Relaxed point defects in NaGaMg2Te4 (I-42m)

Each is one defect in a periodic cell, named by the atoms that it adds and removes. Nearby atoms may have rearranged, and its site needn't be the most stable one. Unless it was free, the lattice is the bulk crystal's, which may come from another functional.

One Na vacancy (Ga16Mg32Na15Te64, charge -1), relaxed in r2SCAN+rVV10:
127
Lattice="0 -13.5118 -11.7228 -13.5118 0 -11.7228 13.5118 0 -11.7228" pbc="T T T"
Te -1.526 -11.977 -30.796
Ga -0.002 -13.504 -29.328
Te -5.238 -11.984 -27.813
Te 1.521 -11.987 -27.818
Te -1.52 -8.267 -27.813
Mg -3.379 -13.509 -26.38
Mg 3.381 -13.506 -26.381
Mg -6.769 -10.135 -26.362
Mg 0.003 -10.128 -26.379
Mg -3.365 -6.734 -26.361
Te 4.906 -11.653 -24.935
Te -8.636 -11.643 -24.943
Te -1.859 -11.649 -24.935
Te -4.899 -8.604 -24.935
Te 1.863 -8.607 -24.938
Te -1.849 -4.88 -24.933
Na -6.781 -13.497 -23.456
Na 0.005 -13.509 -23.449
Ga -10.194 -10.18 -23.412
Ga -3.381 -10.126 -23.442
Ga 3.385 -10.127 -23.448
Na -6.756 -6.755 -23.402
Na 0.015 -6.731 -23.437
Ga -3.317 -3.322 -23.406
Te -11.788 -11.776 -22.136
Te -1.726 -1.725 -22.127
Te 8.63 -11.651 -21.954
Te -4.903 -11.65 -21.955
Te 1.861 -11.649 -21.956
Te -1.856 -8.605 -21.955
Te 4.904 -8.605 -21.956
Te -8.642 -8.634 -21.948
Te -4.872 -4.871 -21.949
Te 1.865 -4.874 -21.946
Mg -10.204 -13.472 -20.596
Mg -0.035 -3.31 -20.585
Mg -3.308 -0.028 -20.587
Mg -3.379 -13.506 -20.511
Mg 3.381 -13.509 -20.51
Mg -6.774 -10.134 -20.511
Mg -0.001 -10.129 -20.51
Mg 6.773 -10.138 -20.527
Mg -10.139 -6.766 -20.509
Mg -3.375 -6.74 -20.507
Mg 3.372 -6.738 -20.522
Mg -6.739 -3.372 -20.507
Te -8.29 -12.009 -19.096
Te -1.518 -11.989 -19.073
Te 5.241 -11.986 -19.077
Te -12.011 -8.285 -19.093
Te -5.236 -8.276 -19.078
Te 1.523 -8.271 -19.074
Te 8.275 -8.269 -19.075
Te -8.276 -5.234 -19.078
Te -1.504 -5.22 -19.09
Te 5.238 -5.23 -19.072
Te -5.221 -1.498 -19.093
Te 1.518 -1.513 -19.082
Ga -6.754 -13.505 -17.585
Ga 0.006 -13.505 -17.563
Na -10.134 -10.133 -17.611
Na -3.378 -10.132 -17.565
Na 3.387 -10.126 -17.578
Na 10.136 -10.125 -17.583
Ga -6.756 -6.755 -17.585
Ga -0.005 -6.754 -17.581
Ga 6.76 -6.747 -17.581
Na -10.125 -3.372 -17.565
Na -3.381 -3.375 -17.605
Na 3.362 -3.361 -17.603
Ga -6.755 -0.002 -17.581
Te -5.22 -12.006 -16.074
Te 1.529 -11.976 -16.096
Te -8.279 -8.276 -16.095
Te -1.505 -8.289 -16.075
Te 5.24 -8.266 -16.089
Te -12.003 -5.213 -16.075
Te -5.236 -5.232 -16.094
Te 1.523 -5.23 -16.095
Te 8.282 -5.228 -16.091
Te -8.292 -1.498 -16.072
Te -1.521 -1.515 -16.099
Te 5.236 -1.521 -16.095
Mg -6.743 -10.134 -14.661
Mg -3.376 -6.766 -14.661
Mg -10.134 -6.736 -14.659
Mg -6.771 -3.372 -14.659
Mg -0.003 -3.373 -14.659
Mg -3.304 -13.469 -14.576
Mg -0.033 -10.196 -14.578
Mg 3.372 -6.759 -14.643
Mg 6.773 -3.362 -14.641
Mg -13.47 -3.305 -14.572
Mg -10.205 -0.028 -14.579
Te -4.871 -8.638 -13.224
Te 1.859 -8.618 -13.22
Te -8.637 -4.869 -13.216
Te -1.86 -4.897 -13.217
Te 4.907 -4.897 -13.211
Te -4.904 -1.854 -13.215
Te 1.863 -1.859 -13.214
Te 8.642 -1.858 -13.221
Te -1.723 -11.778 -13.032
Te -11.781 -1.721 -13.029
Ga -3.322 -10.183 -11.757
Na -6.752 -6.757 -11.764
Ga -10.183 -3.317 -11.755
Na -0.003 -6.77 -11.726
Ga -3.383 -3.378 -11.726
Ga 3.385 -3.38 -11.719
Na 6.784 -0.009 -11.729
Te -1.861 -8.619 -10.229
Te -4.904 -4.899 -10.236
Te 1.857 -4.899 -10.232
Te -8.624 -1.85 -10.228
Te -1.859 -1.855 -10.236
Te 4.904 -1.855 -10.23
Mg 0.031 -10.193 -8.869
Mg -3.37 -6.76 -8.8
Mg -6.766 -3.365 -8.801
Mg 0.003 -3.372 -8.788
Te -1.521 -5.229 -7.351
Te -5.231 -1.521 -7.349
Te 1.523 -1.516 -7.349
Ga 0.007 -6.748 -5.859
Na -3.36 -3.36 -5.84
Te -1.512 -1.513 -4.36
